Relaxed structures: Al0.1875Ga0.8125As/Al0.1875Ga0.8125As0.75Sb0.25 on In0.125Ga0.875As(001)

Each layer is strained to the substrate's lattice, and an alloy is one quasirandom cell.

Bulk Al0.1875Ga0.8125As, strained in its (001) plane (Al0.1875Ga0.8125As), relaxed in r2SCAN+rVV10:
{"group": "Pmm2", "cell": {"a": 8.068, "b": 8.068, "c": 11.209}, "sites": [["Al", "1a", 0, 0, 0.0625], ["Al", "1a", 0, 0, 0.5622], ["Al", "1b", 0, 0.5, 0.5622], ["As", "2e", 0.2498, 0, 0.6874], ["As", "2e", 0.25, 0, 0.1873], ["As", "2f", 0.2499, 0.5, 0.6873], ["As", "2f", 0.2502, 0.5, 0.1874], ["As", "2g", 0, 0.2499, 0.9376], ["As", "2g", 0, 0.25, 0.4377], ["As", "2h", 0.5, 0.25, 0.9378], ["As", "2h", 0.5, 0.2501, 0.4377], ["Ga", "1b", 0, 0.5, 0.0624], ["Ga", "1c", 0.5, 0, 0.0627], ["Ga", "1c", 0.5, 0, 0.5627], ["Ga", "1d", 0.5, 0.5, 0.0625], ["Ga", "1d", 0.5, 0.5, 0.5627], ["Ga", "4i", 0.2502, 0.25, 0.3124], ["Ga", "4i", 0.2503, 0.2502, 0.8126]]}

Bulk Al0.1875Ga0.8125As0.75Sb0.25, strained in its (001) plane (3 Al, 12 As, 13 Ga and 4 Sb atoms), relaxed in r2SCAN+rVV10:
32
Lattice="8.0681 0 0 0 8.0681 0 0 0 11.658" pbc="T T T"
Ga 0.097 8.051 0.65
Ga 4.016 4.037 0.749
Ga 0.022 4.055 0.728
Ga 3.931 8.067 0.676
As 2.004 4.049 2.16
As 6.069 4.059 2.157
As 1.998 8.05 2.156
Sb 6.064 8.057 2.161
Al 1.927 2.017 3.514
Al 6.166 2.127 3.646
Ga 2.012 6.046 3.592
Ga 6.052 5.971 3.71
As 0.064 2.032 5.085
Sb 3.998 2.027 5.08
As 0.045 6.032 5.07
As 3.985 6.031 5.073
Ga 0.105 4.042 6.51
Ga 0.086 8.056 6.486
Ga 3.925 4.123 6.583
Ga 3.943 7.97 6.562
As 1.998 4.045 8.042
Sb 6.063 4.052 8.043
Sb 6.064 8.047 8.045
As 1.998 8.051 8.034
Al 2.014 2.027 9.45
Ga 2.001 6.036 9.461
Ga 6.047 2.016 9.632
Ga 6.062 6.049 9.663
As 0.053 6.035 10.949
As 0.048 2.035 10.952
As 3.98 2.033 10.953
As 3.98 6.037 10.955

A superlattice of the two layers (9 Al, 42 As, 39 Ga and 6 Sb atoms), relaxed in r2SCAN:
96
Lattice="8.0681 0 0 0 8.0681 0 0 0 34.2998" pbc="T T T"
Al 8.065 8.058 0.639
Ga 0.022 4.047 0.677
Ga 4.041 7.976 0.72
Ga 4.014 4.118 0.756
As 2 4.057 2.131
As 6.069 4.055 2.095
As 1.999 8.045 2.082
As 6.073 8.044 2.088
Ga 2.018 2.007 3.484
Ga 6.051 2.015 3.476
Ga 1.994 6.062 3.53
Ga 6.075 6.051 3.519
As 4.036 2.014 4.887
As 8.066 2.013 4.893
As 4.037 6.053 4.897
As 8.066 6.054 4.946
Ga 4.036 0.001 6.3
Al 8.066 0.011 6.31
Al 0 4.022 6.306
Ga 4.034 4.032 6.296
As 2.019 0.003 7.703
As 6.049 0.004 7.702
As 2.019 4.03 7.702
As 6.049 4.03 7.702
Ga 2.022 2.017 9.11
Ga 6.046 2.015 9.107
Ga 2.02 6.05 9.105
Ga 6.047 6.052 9.102
As 4.036 2.011 10.51
As 8.066 2.01 10.509
As 4.036 6.055 10.51
As 8.065 6.057 10.509
Al 0.001 0 11.922
Ga 4.033 0.002 11.921
Ga 4.042 4.03 11.897
Ga 8.061 4.033 11.899
As 2.019 0.003 13.326
As 6.049 0.004 13.323
As 2.021 4.029 13.279
As 6.047 4.028 13.315
Ga 2.018 2.043 14.712
Ga 6.05 2.018 14.738
Ga 2.032 6.024 14.691
Ga 6.038 6.048 14.713
As 0.012 2.037 16.13
As 4.022 2.038 16.136
As 0.012 6.028 16.071
As 4.024 6.03 16.126
Ga 8.064 4.068 17.542
Ga 0.069 8.033 17.452
Ga 3.958 8.064 17.497
Ga 4.038 4.038 17.58
As 1.993 8.044 18.943
As 1.998 4.055 18.957
As 6.072 4.065 19.002
Sb 6.069 8.058 19.002
Al 1.926 2.014 20.306
Ga 2.012 6.049 20.401
Al 6.175 2.131 20.476
Ga 6.054 5.975 20.547
As 0.077 2.032 21.899
Sb 3.992 2.023 21.883
As 0.053 6.035 21.892
As 3.98 6.03 21.892
Ga 0.109 4.04 23.324
Ga 0.088 8.059 23.306
Ga 3.922 4.115 23.393
Ga 3.94 7.972 23.375
As 2 8.054 24.848
As 2 4.043 24.855
Sb 6.063 4.048 24.856
Sb 6.062 8.052 24.86
Al 2.015 2.027 26.261
Ga 2.004 6.037 26.268
Ga 6.048 2.018 26.456
Ga 6.061 6.05 26.473
As 0.056 2.035 27.766
As 3.973 2.033 27.767
As 0.06 6.036 27.757
As 3.975 6.039 27.766
Ga 3.92 0 29.15
Ga 0.107 8.048 29.12
Ga 4.002 4.038 29.215
Ga 0.033 4.058 29.196
As 6.066 4.062 30.594
Sb 6.063 8.06 30.609
As 2.003 4.05 30.651
As 1.996 8.052 30.651
Al 1.92 2.02 32.016
Al 6.165 2.137 32.076
Ga 2.013 6.044 32.096
Ga 6.05 5.968 32.142
Sb 4.026 2.032 33.541
As 0.008 6.033 33.535
As 4.023 6.028 33.543
As 0.022 2.035 33.554
